Relaxed structures: amorphous SiO2/HfO2 with an oxide layer of 75% Sc and 25% Dy

Each slab has the added oxide between SiO2 below and HfO2 above. Learned potentials melted, quenched and relaxed it. DFT then relaxed only its middle, for up to 12 steps.

A slab (Dy2Hf24O108Sc6Si24), relaxed in r2SCAN:
164
Lattice="10.5 0 0 0 10.5 0 0 0 29" pbc="T T F"
O 2.996 5.014 5.095
O 5.246 6.572 5.436
O 5.366 3.873 5.496
Si 4.455 5.193 5.798
O 7.318 8.254 6.03
O 0.257 4.085 6.059
O 7.016 1.911 6.234
Si 1.819 4.564 6.162
O 10.146 8.079 6.384
Si 5.887 7.631 6.52
O 3.101 0.407 6.616
O 2.465 3.141 6.684
Si 5.922 2.995 6.756
O 1.563 6.036 6.826
O 4.772 8.794 6.773
Si 8.675 8.676 6.868
O 8.685 10.321 6.917
O 2.119 8.527 7.202
Si 8.118 1.306 7.268
Si 0.922 7.451 7.265
Si 3.418 9.474 7.349
Si 3.167 1.871 7.364
O 9.255 2.443 7.379
O 4.739 2.2 7.512
Si 10.026 3.853 7.513
O 4.248 5.209 7.456
O 6.521 4.073 7.847
O 9.201 5.213 7.913
O 6.17 6.789 7.894
O 8.483 7.932 8.294
Si 5.619 5.339 8.366
O 7.323 1.287 8.683
O 0.644 3.569 8.667
O 2.486 1.594 8.819
Si 9.276 6.598 8.812
O 0.328 7.123 8.758
O 3.622 9.763 8.952
Si 2.966 0.429 9.866
O 5.326 5.317 9.913
Si 7.725 0.713 10.176
Si 0.616 3.993 10.234
O 7.705 9.618 10.243
O 8.676 6.498 10.296
O 4.226 1.016 10.655
O 9.208 1.247 10.654
O 9.533 3.898 10.672
O 1.384 5.32 10.707
O 1.845 10.384 10.908
Sc 7.462 7.827 10.981
O 6.692 1.386 11.244
O 1.008 2.714 11.251
Si 4.872 5.715 11.416
O 3.5 6.625 11.436
Si 9.825 2.483 11.452
O 1.312 7.915 11.617
Si 5.33 0.71 11.787
Si 1.93 6.451 11.761
O 6.053 6.633 12.055
O 5.655 9.587 12.051
Si 1.523 9.428 12.214
O 4.515 4.426 12.296
O 0.015 9.737 12.806
O 9.443 2.563 12.997
O 8.046 8.601 12.992
O 4.585 1.308 13.088
Dy 3.264 3.038 13.308
O 1.571 5.901 13.291
Si 6.551 9.23 13.411
O 2.611 9.598 13.378
Si 9.504 8.988 13.84
O 6.721 0.203 14.015
O 7.08 4.778 14.071
O 10.095 7.502 14.21
Sc 5.679 6.001 14.267
O 5.632 8.255 14.305
O 1.141 2.718 14.442
Si 10.077 3.175 14.359
O 9.986 4.832 14.518
Si 0.478 6.172 14.508
Dy 4.21 10.162 14.762
O 4.157 4.46 14.902
O 9.133 9.946 15.068
O 3.53 1.725 15.234
O 9.089 2.654 15.524
Sc 7.725 0.846 15.61
Sc 7.774 4.416 15.775
O 1.133 6.29 15.984
Sc 1.634 1.505 16.08
O 6.463 6.079 16.227
O 6.458 2.832 16.263
Hf 4.402 3.195 16.315
O 6.178 10.249 16.38
O 2.256 10.157 16.522
O 2.531 2.909 17.158
O 7.905 1.132 17.901
O 0.437 1.177 18.027
O 5.017 4.308 18
O 10.323 4.674 18.046
Hf 0.964 6.412 17.991
O 7.677 8.165 18.022
O 10.371 8.201 17.98
O 5.141 1.355 18.128
O 7.631 4.619 18.053
Hf 6.496 6.524 18.144
O 5.172 8.211 18.081
Hf 1.288 9.69 18.216
Hf 6.542 9.887 18.24
Hf 6.67 2.799 18.406
Sc 1.265 3.285 18.632
O 2.353 7.838 18.562
O 2.321 5.155 18.831
Hf 9.33 1.131 19.522
O 2.826 10.129 19.462
Hf 9.056 4.697 19.63
Hf 9.08 8.168 19.594
Hf 3.975 8.305 19.615
Hf 3.999 1.221 19.723
Hf 3.973 4.523 19.679
O 8.099 2.824 19.823
O 7.901 6.419 19.787
O 8.081 9.97 19.77
O 2.818 2.804 19.86
O 4.988 6.387 19.94
O 10.483 6.435 20.006
O 0.095 9.896 20.034
O 0.018 2.914 20.142
O 5.399 2.928 20.147
O 5.301 9.937 20.068
O 9.389 1.172 21.744
O 9.39 4.65 21.745
O 4.152 8.161 21.75
O 9.403 8.161 21.74
O 4.138 1.172 21.755
O 4.14 4.651 21.753
O 6.668 1.163 21.95
O 6.669 4.656 21.949
O 1.43 8.159 21.941
O 6.678 8.16 21.938
O 1.42 1.163 21.951
O 1.42 4.656 21.951
Hf 0.303 2.909 22.234
Hf 5.551 2.91 22.241
Hf 0.316 6.407 22.227
Hf 5.564 6.409 22.232
Hf 0.316 9.91 22.226
Hf 5.563 9.91 22.234
Hf 2.893 1.16 23.341
Hf 8.146 1.161 23.333
Hf 2.895 4.656 23.34
Hf 8.146 4.656 23.333
Hf 2.901 8.158 23.334
Hf 8.153 8.159 23.326
O 4.189 2.912 23.722
O 9.44 2.91 23.713
O 4.197 6.408 23.704
O 9.448 6.408 23.696
O 4.197 9.912 23.706
O 9.448 9.912 23.695
O 1.746 2.909 23.764
O 6.998 2.91 23.762
O 1.756 6.412 23.758
O 7.008 6.414 23.754
O 1.756 9.906 23.757
O 7.009 9.907 23.756

A slab (Dy2Hf24O108Sc6Si24), relaxed in r2SCAN:
164
Lattice="10.5 0 0 0 10.5 0 0 0 29" pbc="T T F"
O 10.183 8.895 5.371
O 0.717 1.18 5.594
O 9.416 6.224 5.642
O 10.373 3.712 5.72
O 7.665 4.291 5.992
O 4.187 0.811 6.089
O 5.076 3.48 6.134
Si 9.2 7.764 6.137
Si 0.645 10.102 6.066
O 7.568 8.087 6.191
O 2.205 9.547 6.222
O 2.51 2.918 6.271
Si 9.216 4.729 6.296
Si 0.905 2.618 6.397
O 4.89 8.663 6.544
Si 3.995 2.358 6.663
Si 6.223 4.49 6.74
O 5.842 6.102 6.702
Si 3.746 9.859 6.763
Si 6.169 7.696 7
O 10.27 10.38 7.4
O 9.73 7.758 7.672
O 9.373 4.705 7.926
O 0.59 2.769 8.017
O 4.166 2.169 8.283
O 6.368 3.982 8.268
Si 9.988 9.17 8.413
O 3.679 10.112 8.383
O 6.127 0.39 8.565
O 6.428 7.874 8.623
Si 10.389 3.931 8.939
Si 4.596 0.791 9.046
O 0.977 9.071 9.034
O 8.571 9.499 9.091
Si 7.219 10.254 9.65
Si 6.076 4.545 9.762
O 0.84 4.85 9.82
O 9.397 3.017 9.9
O 6.845 5.923 10.061
Si 7.145 7.527 10.078
O 4.554 4.652 10.349
O 7.727 1.053 10.463
O 4.516 0.971 10.625
Si 1.527 9.296 10.565
Si 8.097 2.571 10.729
O 6.711 3.378 10.716
O 6.617 9.044 10.676
O 3.003 8.794 10.836
O 1.336 0.359 10.948
O 8.594 7.428 10.851
O 0.519 8.343 11.445
Si 1.096 4.886 11.459
Si 4.131 5.479 11.709
O 2.531 5.61 11.71
Sc 0.206 1.546 11.901
O 5.013 6.769 11.888
Si 9.847 7.375 11.9
O 1.052 3.403 12.03
O 10.406 5.841 12.058
O 9.357 0.116 12.244
O 8.698 2.87 12.237
Dy 4.54 8.829 12.226
Dy 4.547 1.988 12.486
O 5.591 0.169 13.017
O 4.535 4.476 13.02
O 9.474 7.847 13.428
Si 7.813 3.352 13.497
O 2.919 1.049 13.576
O 7.118 4.829 13.551
O 6.484 2.445 13.653
Sc 9.371 9.951 13.917
O 0.297 1.283 14.041
O 3.595 8.36 14.125
Si 5.601 4.832 14.245
O 6.472 8.708 14.301
Si 6.279 10.316 14.424
Si 1.75 0.644 14.546
O 1.354 9.55 14.781
O 7.751 0.438 14.869
O 8.69 3.09 14.853
O 5.58 6.172 15.161
Sc 10.127 7.184 15.305
Si 2.538 8.393 15.286
O 5.259 3.749 15.458
O 5.356 0.473 15.625
O 1.342 4.169 15.602
Sc 6.739 2.245 15.747
Hf 0.057 2.689 15.69
O 8.544 6.023 15.737
O 1.625 7.098 15.651
Hf 7.115 7.477 15.72
O 8.893 8.68 15.835
O 1.656 1.27 16.05
O 3.108 9.027 16.735
O 9.849 1.402 17.192
O 7.131 3.735 17.241
Sc 5.257 4.934 17.208
O 6.765 8.966 17.218
Hf 1.505 5.163 17.318
O 10.098 3.901 17.354
O 6.929 1.102 17.498
O 3.418 5.882 17.498
O 6.756 6.385 17.525
O 10.352 6.48 17.496
Hf 8.594 10.157 17.571
O 10.481 9.389 17.656
Hf 5.144 10.416 17.661
O 3.481 0.967 17.76
Hf 8.56 5.157 17.758
Hf 1.748 10.374 17.758
O 1.723 3.552 18.57
O 5.033 3.503 18.653
O 4.906 8.788 18.888
Hf 6.851 2.493 19.014
Hf 10.225 2.467 18.966
Hf 3.38 7.367 18.972
Hf 6.717 7.724 19.05
Hf 10.471 7.823 19.028
Sc 3.352 2.461 19.068
O 1.873 8.794 19.099
O 8.525 8.812 19.076
O 8.57 3.644 19.324
O 8.657 1.031 19.411
O 1.397 1.069 19.378
O 1.569 6.304 19.408
O 8.571 6.336 19.431
O 5.332 1.003 19.466
O 5.13 6.339 19.511
O 3.355 2.215 21.1
O 6.854 2.212 21.101
O 10.36 2.217 21.102
O 3.353 7.465 21.099
O 6.857 7.461 21.096
O 10.365 7.467 21.099
O 3.351 4.937 21.297
O 6.853 4.935 21.293
O 10.355 4.938 21.293
O 3.356 10.188 21.3
O 6.855 10.185 21.294
O 10.357 10.188 21.299
Hf 1.606 0.803 21.586
Hf 5.104 0.801 21.585
Hf 8.604 0.799 21.585
Hf 5.102 6.049 21.579
Hf 8.603 6.05 21.581
Hf 1.604 6.054 21.583
Hf 3.351 3.464 22.685
Hf 6.851 3.463 22.685
Hf 10.354 3.466 22.686
Hf 3.355 8.713 22.685
Hf 6.855 8.711 22.683
Hf 10.357 8.716 22.687
O 1.604 2.173 23.058
O 5.103 2.168 23.058
O 8.6 2.168 23.057
O 1.6 4.615 23.112
O 5.103 4.609 23.107
O 8.603 4.611 23.108
O 1.605 7.421 23.059
O 5.106 7.416 23.052
O 8.605 7.418 23.052
O 1.607 9.863 23.115
O 5.106 9.858 23.11
O 8.603 9.86 23.111

A slab (Dy2Hf24O108Sc6Si24), relaxed in r2SCAN:
164
Lattice="10.5 0 0 0 10.5 0 0 0 29" pbc="T T F"
O 1.71 0.561 5.349
O 2.025 3.406 5.476
O 2.77 6.049 5.739
O 9.518 6.581 5.729
O 8.828 3.955 5.787
O 10.242 9.147 5.823
O 4.935 7.755 5.852
O 2.35 8.626 5.857
Si 1.447 2 6.07
O 10.325 1.927 6.192
Si 1.227 9.735 6.192
O 7.623 1.511 6.297
Si 3.375 7.465 6.307
O 7.717 8.217 6.403
Si 2.111 4.739 6.452
Si 9.323 7.994 6.511
Si 8.882 2.516 6.564
Si 9.522 5.212 6.571
Si 6.15 8.318 6.823
O 5.924 9.937 6.916
O 0.576 4.932 6.951
Si 6.875 0.625 7.463
O 2.175 1.933 7.527
O 3.033 4.495 7.748
O 1.116 10.161 7.782
O 8.635 5.38 7.939
O 3.365 7.484 7.932
O 9.944 7.774 8.017
O 8.842 2.826 8.162
O 5.944 7.46 8.203
O 8.086 10.448 8.309
O 5.98 1.523 8.456
Si 1.67 0.915 8.679
Si 8.258 4.146 8.914
Si 4.543 7.228 9.022
O 6.67 3.954 9.137
Si 3.419 4.428 9.284
O 0.446 1.758 9.362
Si 5.815 2.654 9.597
O 4.279 3.095 9.571
Si 10.097 7.853 9.632
O 4.377 5.739 9.653
O 2.551 0.397 9.876
Si 8.273 10.311 9.918
O 1.151 7.788 10.163
O 9.451 9.243 10.161
O 9.131 3.846 10.25
O 4.625 8.251 10.273
Si 9.871 2.368 10.408
O 6.829 9.807 10.448
O 2.338 4.435 10.45
O 9.358 6.663 10.481
O 8.725 1.21 10.591
O 6.222 2.243 11.093
Si 5.444 9.366 11.144
O 4.434 0.114 11.363
Si 2.833 0.22 11.464
Si 1.575 7.866 11.748
O 0.146 2.631 11.778
O 2.144 9.357 12.016
Sc 3.36 4.859 12.056
Si 9.368 6.601 12.123
O 2.532 6.687 12.342
O 2.386 1.471 12.398
O 0.173 7.581 12.601
O 5.747 8.92 12.65
Si 6.06 2.489 12.694
O 8.005 7.108 12.734
O 9.856 5.224 12.842
Si 1.279 2.567 12.909
O 4.922 3.694 12.904
O 1.994 4.027 13.223
O 5.809 1.074 13.448
O 7.345 3.178 13.41
Si 5.623 10.006 13.917
Sc 1.002 5.857 14.032
O 0.37 2.269 14.202
Hf 9.082 3.828 14.367
Sc 7.233 7.339 14.515
O 4.236 9.729 14.639
Sc 5.87 4.626 14.682
O 5.324 6.556 14.671
O 6.916 9.471 14.746
O 7.775 5.213 15.113
O 1.585 7.376 15.245
O 0.015 4.969 15.42
Dy 3.813 7.95 15.762
O 9.288 10.161 15.794
Sc 10.395 1.24 15.901
O 9.007 2.847 16.036
O 8.62 7.739 15.96
Hf 0.064 8.438 16.212
O 1.31 10.105 16.205
O 5.101 4.059 16.305
Hf 7.632 9.506 16.749
O 5.72 8.721 16.883
Dy 8.876 4.945 17.327
O 0.107 6.684 17.613
O 6.718 0.643 17.727
O 3.493 6.379 17.663
O 0.253 1.366 17.84
O 3.244 8.952 17.776
O 3.447 0.973 17.948
O 6.806 5.824 17.949
Sc 1.636 5.271 17.985
Hf 4.959 4.889 18.062
O 10.411 9.143 18.109
Hf 4.965 10.075 18.204
Hf 1.642 10.326 18.242
O 3.038 3.92 18.516
O 0.184 4.106 18.518
O 7.889 8.678 18.573
O 8.321 3.279 18.792
O 5.421 3.277 19.194
Hf 6.992 1.93 19.332
Hf 3.564 2.275 19.444
Hf 10.164 2.396 19.387
Hf 6.877 7.25 19.393
Hf 3.387 7.6 19.408
Hf 10.467 7.616 19.422
O 5.156 8.649 19.582
O 1.643 6.277 19.793
O 1.723 8.841 19.758
O 5.158 0.869 19.909
O 8.697 1.004 19.946
O 1.674 1.285 19.885
O 5.015 6.142 19.884
O 8.747 6.427 19.872
O 3.411 2.177 21.544
O 6.911 2.184 21.549
O 10.405 2.181 21.538
O 3.419 7.426 21.539
O 6.926 7.432 21.543
O 10.41 7.427 21.534
O 3.416 4.898 21.739
O 6.915 4.905 21.746
O 10.415 4.899 21.735
O 3.418 10.15 21.731
O 6.916 10.154 21.738
O 10.412 10.153 21.728
Hf 1.664 0.766 22.017
Hf 5.166 0.769 22.029
Hf 8.664 0.773 22.023
Hf 1.665 6.012 22.021
Hf 5.166 6.017 22.028
Hf 8.668 6.02 22.025
Hf 3.412 3.427 23.131
Hf 6.913 3.434 23.135
Hf 10.411 3.428 23.127
Hf 3.417 8.68 23.122
Hf 6.921 8.682 23.128
Hf 10.416 8.681 23.117
O 1.656 2.132 23.492
O 5.159 2.135 23.505
O 8.664 2.139 23.501
O 1.665 7.384 23.487
O 5.171 7.385 23.498
O 8.675 7.388 23.5
O 1.667 9.826 23.542
O 8.669 9.832 23.549
O 1.663 4.575 23.555
O 5.16 4.578 23.559
O 8.665 4.582 23.556
O 5.166 9.826 23.552

A slab (Dy2Hf24O108Sc6Si24), relaxed in r2SCAN:
164
Lattice="10.5 0 0 0 10.5 0 0 0 29" pbc="T T F"
O 8.546 9.016 5.209
O 9.991 1.163 5.406
O 8.214 6.169 5.439
O 1.482 3.083 5.834
O 9.409 3.753 5.852
O 6.736 4.058 6.035
Si 7.879 7.685 5.973
Si 9.007 10.452 5.961
O 2.165 5.665 6.118
O 6.249 7.796 6.128
O 7.59 0.715 6.177
Si 10.462 2.546 6.195
Si 8.198 4.75 6.282
O 3.49 7.952 6.421
O 4.088 3.887 6.455
Si 2.477 4.132 6.602
O 5.176 10.099 6.644
Si 4.969 8.501 6.866
Si 2.273 7.023 7.016
Si 5.566 3.624 7.083
O 0.841 7.789 7.065
Si 6.334 0.602 7.196
O 9.816 9.944 7.286
O 5.664 2.043 7.396
O 8.616 7.689 7.41
O 10.492 2.224 7.778
Si 10.016 8.405 7.787
O 8.33 4.993 7.898
O 2.137 4.033 8.187
O 5.89 4.426 8.482
O 2.608 6.528 8.541
O 4.992 8.235 8.455
O 6.987 0.029 8.561
O 1.016 0.241 9.17
Si 0.106 1.573 9.248
Si 7.31 4.896 9.162
Si 1.977 5.218 9.275
O 10.452 8.381 9.326
O 0.41 5.276 9.649
O 9.049 1.273 9.748
Si 4.228 8.622 9.853
O 2.628 8.826 9.856
Si 7.524 0.673 9.985
Si 1.07 9.353 10.03
O 6.627 6.031 10.1
O 8.435 4.217 10.155
O 6.229 1.7 10.401
O 0.867 2.447 10.426
O 4.891 9.996 10.455
O 2.898 5.105 10.557
O 3.286 1.548 10.71
Si 9.739 5.053 10.736
Si 4.79 1.039 10.986
O 4.737 7.611 11.033
O 9.247 6.559 11.147
O 7.753 10.257 11.305
Si 5.783 6.414 11.414
O 0.558 9.575 11.506
Si 2.014 2.163 11.616
O 10.246 4.383 12.141
Si 3.235 4.937 12.129
O 4.884 5.265 12.142
Sc 9.72 0.347 12.252
O 6.964 7.241 12.288
O 2.809 3.375 12.385
O 8.754 2.252 12.461
O 5.06 0.969 12.565
Si 8.435 6.512 12.557
O 1.248 1.337 12.786
O 7.937 4.992 12.755
Dy 6.092 9.386 12.795
O 2.37 5.813 13.136
Sc 6.823 1.952 13.206
Si 8.927 3.718 13.241
O 9.443 6.953 13.751
Sc 0.596 5.569 14.014
O 7.047 0.3 14.114
O 9.683 10.201 14.061
O 5.528 8.099 14.296
O 7.645 3.281 14.352
O 9.959 3.993 14.508
Dy 0.862 0.583 14.975
Si 6.267 7.778 15.681
Sc 9.752 7.863 15.723
O 7.776 8.552 15.708
Sc 8.187 0.295 15.792
O 9.819 1.651 15.919
O 0.525 6.154 15.907
Sc 8.679 3.308 16.134
O 6.465 6.2 16.072
O 0.61 9.273 16.125
O 7.175 1.956 16.474
O 5.282 8.405 16.828
O 10.112 3.892 17.72
O 2.244 0.671 17.82
O 4.997 3.994 17.85
O 7.581 4.12 17.837
O 9.945 7.607 17.764
O 7.797 10.455 17.837
O 2.121 4.06 17.933
O 5.123 0.596 18.01
Hf 6.269 5.682 18.008
Hf 0.842 5.769 17.952
O 2.057 7.492 17.981
O 10.317 0.535 18.17
Hf 6.126 2.349 18.165
Hf 0.828 9.267 18.21
O 7.205 7.501 18.279
Hf 6.169 9.329 18.332
Hf 0.855 2.281 18.365
O 4.62 6.041 19.194
Hf 3.549 0.575 19.395
Hf 3.536 4.111 19.381
Hf 8.832 0.442 19.53
Hf 8.818 4.047 19.49
O 9.957 5.764 19.496
Hf 3.32 7.536 19.535
Hf 8.746 7.495 19.513
O 4.579 9.159 19.569
O 4.578 2.349 19.685
O 9.925 9.165 19.748
O 7.387 2.214 19.78
O 9.921 2.339 19.799
O 2.113 2.287 19.926
O 7.39 5.628 19.932
O 2.144 5.758 19.926
O 2.102 9.348 19.884
O 7.396 9.322 20.044
O 3.274 0.514 21.595
O 8.526 0.516 21.604
O 3.273 4.018 21.597
O 8.523 4.019 21.604
O 3.275 7.516 21.595
O 8.526 7.515 21.602
O 0.747 0.521 21.794
O 5.999 0.523 21.794
O 0.745 4.02 21.792
O 5.998 4.022 21.795
O 0.748 7.52 21.794
O 5.999 7.522 21.796
Hf 1.861 2.272 22.079
Hf 7.113 2.272 22.086
Hf 1.862 5.77 22.08
Hf 7.113 5.771 22.088
Hf 1.863 9.27 22.08
Hf 7.114 9.271 22.087
Hf 4.526 0.519 23.18
Hf 9.778 0.52 23.187
Hf 4.526 4.02 23.181
Hf 9.778 4.02 23.186
Hf 4.526 7.52 23.181
Hf 9.778 7.52 23.186
O 0.424 2.271 23.608
O 3.231 2.269 23.55
O 5.672 2.271 23.608
O 8.482 2.272 23.559
O 0.426 5.769 23.606
O 3.233 5.772 23.551
O 5.673 5.77 23.609
O 8.483 5.772 23.562
O 0.425 9.271 23.607
O 3.233 9.268 23.553
O 5.672 9.273 23.608
O 8.484 9.268 23.561

A slab (Dy2Hf24O108Sc6Si24), relaxed in r2SCAN:
164
Lattice="10.5 0 0 0 10.5 0 0 0 29" pbc="T T F"
O 1.194 2.421 5.204
O 9.444 0.815 5.563
O 3.773 2.955 5.629
O 1.853 4.984 5.586
O 1.628 7.661 5.681
O 5.391 8.342 5.837
Si 2.246 3.444 5.921
O 3.962 6.274 5.907
O 7.312 9.922 5.862
O 5.031 0.62 5.978
Si 0.433 1.247 6.025
O 1.341 10.381 5.982
O 9.752 8.802 6.152
Si 2.404 6.354 6.276
O 6.418 5.698 6.409
Si 0.856 8.887 6.42
Si 8.786 10.09 6.415
Si 4.861 2.137 6.536
O 6.269 3.005 6.548
Si 5.823 9.786 6.451
Si 5.295 6.881 6.551
Si 6.443 4.4 7.401
O 0.125 1.775 7.529
O 2.088 3.343 7.52
O 2.34 6.485 7.905
O 1.108 8.76 8.017
O 8.699 10.322 8.03
O 4.353 1.982 8.087
O 5.719 9.681 8.08
O 5.27 7.155 8.153
O 5.158 4.375 8.396
O 7.704 4.504 8.432
Si 0.986 2.712 8.509
Si 1.553 7.498 8.919
Si 5.941 8.342 9.009
Si 4.814 3.03 9.216
O 0.121 3.906 9.156
O 7.534 8.313 9.344
Si 8.569 9.61 9.487
O 0.411 6.558 9.62
O 1.685 1.796 9.652
O 6.257 2.495 9.71
Si 7.388 3.675 9.866
O 2.432 8.04 10.148
O 9.847 8.948 10.175
Si 0.239 5.044 10.282
O 3.783 3.414 10.372
O 5.222 8.628 10.424
O 8.066 0.258 10.531
O 8.637 2.844 10.473
O 6.737 4.729 10.85
O 1.595 4.741 11.13
Si 1.486 1.248 11.166
O 9.48 5.423 11.207
Si 8.827 1.469 11.296
O 10.418 1.219 11.412
Sc 9.836 7.481 11.455
O 2.164 10.318 11.454
Si 2.826 3.8 11.6
Si 2.283 8.711 11.617
Si 5.201 8.437 12.028
O 2.227 2.351 12.162
Sc 7.446 5.708 12.302
O 5.831 7.016 12.417
O 1.021 8.045 12.405
O 3.615 8.342 12.476
O 8.34 1.668 12.829
O 5.836 9.711 12.818
O 3.573 4.399 12.884
O 8.8 7.037 13.184
O 9.592 9.952 13.516
O 5.063 1.572 13.985
Si 8.777 0.695 14.07
O 6.815 5.146 14.072
Si 5.744 0.126 14.165
Dy 4.684 5.961 14.231
Sc 3.551 2.782 14.311
Sc 0.062 8.405 14.315
O 7.285 0.364 14.774
Hf 7.946 6.471 15.158
O 6.1 7.401 15.188
O 2.555 1.434 15.321
O 9.517 1.402 15.351
O 4.974 9.878 15.383
O 1.046 6.859 15.486
O 8.992 8.156 15.498
O 1.249 9.525 15.525
O 4.018 4.293 15.609
O 9.416 5.202 15.709
O 3.681 6.982 16.084
Si 0.272 5.721 16.396
Hf 0.624 0.609 16.56
Hf 3.831 0.559 16.662
O 1.355 4.617 16.912
Hf 5.391 7.937 16.924
Dy 7.669 1.186 16.994
Hf 2.053 8.065 17.04
O 7.395 6.903 17.347
O 5.266 1.648 17.404
Hf 3.381 5.17 17.392
Sc 8.782 8.411 17.415
O 3.746 9.19 17.495
O 9.401 10.403 17.453
O 10.262 6.781 17.628
O 2.203 1.298 17.741
O 6.807 9.582 17.678
O 5.136 6.146 18.045
O 1.037 9.513 18.024
O 10.269 2.508 18.236
O 7.328 2.806 18.448
O 2.234 6.589 18.35
O 3.538 3.555 18.706
Hf 1.557 2.675 19.079
Hf 5.437 2.711 19.242
Hf 6.877 6.134 19.28
O 8.747 8.558 19.42
O 8.737 5.277 19.452
Hf 0.079 6.214 19.585
Hf 10.324 9.9 19.608
Sc 8.923 2.87 19.678
Hf 7.081 9.793 19.696
O 8.589 0.713 19.76
O 0.889 4.426 20.031
O 6.297 7.929 20.039
O 5.924 0.96 20.063
O 0.97 1.063 20.131
O 6.093 4.46 20.06
O 0.674 8.047 20.155
O 4.74 2.756 21.736
O 9.99 2.757 21.734
O 4.739 6.259 21.735
O 9.989 6.259 21.733
O 4.739 9.757 21.733
O 9.989 9.76 21.733
O 2.018 2.75 21.93
O 7.267 2.752 21.931
O 2.017 6.249 21.93
O 7.268 6.25 21.932
O 2.017 9.75 21.93
O 7.267 9.75 21.93
Hf 0.904 1 22.219
Hf 6.154 1 22.218
Hf 0.905 4.5 22.218
Hf 6.155 4.502 22.22
Hf 0.905 8.001 22.216
Hf 6.155 8.001 22.218
Hf 3.49 2.749 23.32
Hf 8.741 2.751 23.32
Hf 3.49 6.25 23.319
Hf 8.741 6.25 23.318
Hf 3.491 9.749 23.318
Hf 8.74 9.75 23.319
O 2.345 0.999 23.744
O 4.786 1.002 23.691
O 7.595 1 23.743
O 10.036 1.005 23.692
O 2.344 4.499 23.745
O 4.785 4.505 23.691
O 7.595 4.5 23.747
O 10.036 4.506 23.689
O 2.345 7.999 23.742
O 4.786 8.005 23.692
O 7.596 8 23.744
O 10.036 8.005 23.689

A slab (Dy2Hf24O108Sc6Si24), relaxed in r2SCAN:
164
Lattice="10.5 0 0 0 10.5 0 0 0 29" pbc="T T F"
O 4.05 3.231 5.449
O 6.595 4.036 5.521
O 1.349 4.02 5.701
O 7.47 6.649 5.712
O 6.12 1.372 5.858
O 3.249 5.728 5.931
O 5.039 7.69 5.867
Si 5.555 2.891 6.033
O 9.084 4.483 6.12
O 6.96 9.418 6.068
Si 2.902 4.169 6.181
Si 7.578 5.099 6.286
Si 6.583 7.89 6.348
O 8.576 0.774 6.54
Si 0.034 3.964 6.686
Si 3.808 7.034 6.696
Si 7.029 0.372 6.794
O 2.605 8.134 6.805
O 0.534 10.145 7.037
O 0.008 2.388 7.073
Si 9.966 0.881 7.35
O 5.448 2.96 7.64
Si 1.488 8.949 7.691
O 2.979 3.756 7.772
O 6.995 5.216 7.821
O 0.316 5.029 7.877
O 6.71 7.757 7.972
O 4.504 6.445 8.07
O 0.514 7.755 8.247
O 6.599 0.377 8.419
Si 6.077 6.374 8.539
Si 4.164 3.02 8.597
O 2.411 9.719 8.777
O 9.461 0.794 8.88
Si 0.559 6.25 8.888
O 3.743 1.508 9.005
Si 8.041 0.08 9.466
Si 2.74 0.479 9.728
O 9.642 6.487 9.755
O 8.348 8.99 9.762
O 4.701 3.789 9.945
O 1.717 6.018 9.976
O 6.134 6.288 10.074
O 1.369 1.166 10.253
Si 9.119 7.786 10.622
O 7.206 3.242 10.657
O 7.824 0.785 10.912
O 1.759 3.602 10.872
O 3.494 10.38 11.042
O 9.757 2.632 11.081
Si 0.825 2.33 11.242
Si 5.714 3.594 11.244
Si 2.025 5.123 11.293
Si 8.216 2.282 11.5
O 10.267 8.4 11.532
Si 6.594 6.386 11.57
O 3.55 5.559 11.663
O 8.022 7.083 11.694
O 5.12 2.515 12.247
O 6.148 4.958 12.16
O 5.497 7.469 12.204
O 2.932 8.057 12.251
Si 3.175 9.668 12.42
Si 3.985 6.829 12.52
O 1.246 5.406 12.687
O 1.107 1.984 12.797
O 7.929 2.361 13.092
O 1.816 10.11 13.201
O 4.319 9.963 13.524
Dy 0.299 8.325 13.571
Dy 6.019 1.269 13.758
O 7.039 9.853 13.812
Si 0.889 0.844 13.902
O 9.986 0.068 14.025
O 4.212 6.635 14.081
Si 0.543 5.08 14.152
O 9.974 6.313 14.15
Sc 5.723 8.447 14.19
O 10.223 3.732 14.347
Sc 8.541 3.174 15.214
O 1.583 1.104 15.34
O 1.879 8.315 15.309
Sc 8.369 10.021 15.298
O 1.633 5.264 15.379
O 7.519 1.415 15.525
O 7.078 7.894 15.48
O 9.655 8.404 15.537
Sc 3.32 10.226 15.501
O 7.505 4.817 15.566
Sc 8.571 6.527 15.623
O 4.898 0.908 15.757
Sc 3.232 6.859 15.767
O 4.588 8.666 15.968
Hf 0.573 8.409 16.988
O 10.195 3.058 17.09
O 4.886 6.346 17.136
O 10.117 6.396 17.088
O 10.04 10.316 17.103
Hf 6.234 1.452 17.257
O 5.066 3.18 17.263
O 2.201 10.043 17.321
O 7.248 9.967 17.267
O 2.243 3.063 17.399
O 7.566 3.079 17.399
Hf 6.217 8.146 17.405
Hf 0.949 1.377 17.527
Hf 1.026 4.784 17.509
O 7.511 6.55 17.532
O 2.152 6.673 17.487
Hf 6.288 4.767 17.635
O 4.701 1.056 18.631
Hf 3.682 3.028 18.806
O 4.724 8.41 18.754
O 9.986 8.354 18.783
Hf 8.747 10.106 18.822
Hf 8.926 3.044 18.874
Hf 3.601 6.556 18.917
Hf 8.97 6.564 18.922
O 10.085 4.789 19.025
Hf 3.411 9.977 18.966
O 10.045 1.331 19.063
O 4.798 4.811 19.136
O 7.476 1.284 19.236
O 2.265 4.816 19.246
O 2.216 1.297 19.292
O 7.524 4.777 19.324
O 7.474 8.345 19.297
O 2.288 8.294 19.43
O 3.397 3.053 20.987
O 8.646 3.054 20.981
O 3.394 6.551 20.98
O 8.644 6.553 20.975
O 3.399 10.057 20.986
O 8.648 10.057 20.979
O 0.866 3.054 21.181
O 6.115 3.051 21.179
O 0.863 6.554 21.169
O 6.114 6.553 21.169
O 0.869 10.056 21.18
O 6.116 10.052 21.177
Hf 1.983 1.306 21.471
Hf 7.232 1.303 21.464
Hf 1.98 4.806 21.464
Hf 7.23 4.803 21.458
Hf 1.98 8.303 21.462
Hf 7.23 8.303 21.456
Hf 4.644 3.052 22.572
Hf 9.891 3.054 22.57
Hf 4.643 6.551 22.564
Hf 9.891 6.553 22.561
Hf 4.645 10.05 22.571
Hf 9.894 10.053 22.567
O 8.594 1.306 22.941
O 3.344 4.806 22.942
O 8.593 4.809 22.937
O 3.346 8.302 22.936
O 8.595 8.304 22.932
O 0.537 1.304 22.994
O 3.346 1.306 22.95
O 5.789 1.3 22.99
O 0.536 4.806 22.988
O 5.788 4.804 22.986
O 0.538 8.3 22.986
O 5.79 8.299 22.986
